Relaxed crystal structures

Sc2OsPt (Fm-3m), relaxed in r2SCAN:
{"group": "Fm-3m", "cell": {"a": 6.462}, "sites": [["Sc", "8c", 0.25, 0.25, 0.25], ["Os", "4a", 0, 0, 0], ["Pt", "4b", 0.5, 0.5, 0.5]]}

ScIr2Al (Fm-3m), relaxed in r2SCAN:
{"group": "Fm-3m", "cell": {"a": 6.2}, "sites": [["Ir", "8c", 0.25, 0.25, 0.25], ["Sc", "4a", 0, 0, 0], ["Al", "4b", 0.5, 0.5, 0.5]]}

LiScPt2 (Fm-3m), relaxed in r2SCAN:
{"group": "Fm-3m", "cell": {"a": 6.285}, "sites": [["Pt", "8c", 0.25, 0.25, 0.25], ["Sc", "4a", 0, 0, 0], ["Li", "4b", 0.5, 0.5, 0.5]]}

LuScIr2 (Fm-3m), relaxed in r2SCAN:
{"group": "Fm-3m", "cell": {"a": 6.553}, "sites": [["Ir", "8c", 0.25, 0.25, 0.25], ["Sc", "4a", 0, 0, 0], ["Lu", "4b", 0.5, 0.5, 0.5]]}

Sc2RhIr (Fm-3m), relaxed in r2SCAN:
{"group": "Fm-3m", "cell": {"a": 6.422}, "sites": [["Sc", "8c", 0.25, 0.25, 0.25], ["Rh", "4a", 0, 0, 0], ["Ir", "4b", 0.5, 0.5, 0.5]]}

ScHfOsIr (F-43m), relaxed in r2SCAN:
{"group": "F-43m", "cell": {"a": 6.457}, "sites": [["Sc", "4a", 0, 0, 0], ["Hf", "4b", 0.5, 0.5, 0.5], ["Os", "4c", 0.25, 0.25, 0.25], ["Ir", "4d", 0.75, 0.75, 0.75]]}

ScRh2Al (Fm-3m), relaxed in PBEsol:
{"group": "Fm-3m", "cell": {"a": 6.152}, "sites": [["Rh", "8c", 0.25, 0.25, 0.25], ["Sc", "4a", 0, 0, 0], ["Al", "4b", 0.5, 0.5, 0.5]]}

Sc2RhIr (P4/mmm), relaxed in r2SCAN:
{"group": "P4/mmm", "cell": {"a": 3.208, "c": 6.432}, "sites": [["Ir", "1a", 0, 0, 0], ["Rh", "1b", 0, 0, 0.5], ["Sc", "2h", 0.5, 0.5, 0.2506]]}
